Relaxed crystal structures

Cu3Cl4 (P-43m), relaxed in r2SCAN:
{"group": "P-43m", "cell": {"a": 5.271}, "sites": [["Cu", "3c", 0, 0.5, 0.5], ["Cl", "4e", 0.2478, 0.2478, 0.2478]]}

Li3CuCl4 (P-43m), relaxed in r2SCAN:
{"group": "P-43m", "cell": {"a": 5.432}, "sites": [["Cu", "1a", 0, 0, 0], ["Li", "3c", 0, 0.5, 0.5], ["Cl", "4e", 0.2479, 0.2479, 0.2479]]}

Cs2LiCuCl4 (C2), relaxed in r2SCAN:
{"group": "C2", "cell": {"a": 7.356, "b": 12.194, "c": 5.681, "beta": 111.75}, "sites": [["Cu", "2a", 0, 0, 0], ["Li", "2b", 0, 0.0124, 0.5], ["Cs", "2a", 0, 0.3595, 0], ["Cs", "2b", 0, 0.6522, 0.5], ["Cl", "4c", 0.1989, 0.11, 0.858], ["Cl", "4c", 0.8031, 0.9022, 0.646]]}

CsCuCl2 (I4/mcm), relaxed in r2SCAN:
{"group": "I4/mcm", "cell": {"a": 7.741, "c": 8.835}, "sites": [["Cs", "4a", 0, 0, 0.25], ["Cu", "4d", 0, 0.5, 0], ["Cl", "8h", 0.192, 0.692, 0]]}

Li3CuI4 (P-43m), relaxed in r2SCAN:
{"group": "P-43m", "cell": {"a": 6.304}, "sites": [["Cu", "1a", 0, 0, 0], ["Li", "3c", 0, 0.5, 0.5], ["I", "4e", 0.2414, 0.2414, 0.2414]]}

Li3CuCl4 (I-42m), relaxed in r2SCAN:
{"group": "I-42m", "cell": {"a": 5.433, "c": 10.864}, "sites": [["Cu", "2a", 0, 0, 0], ["Li", "2b", 0, 0, 0.5], ["Li", "4d", 0, 0.5, 0.25], ["Cl", "8i", 0.2475, 0.2475, 0.124]]}
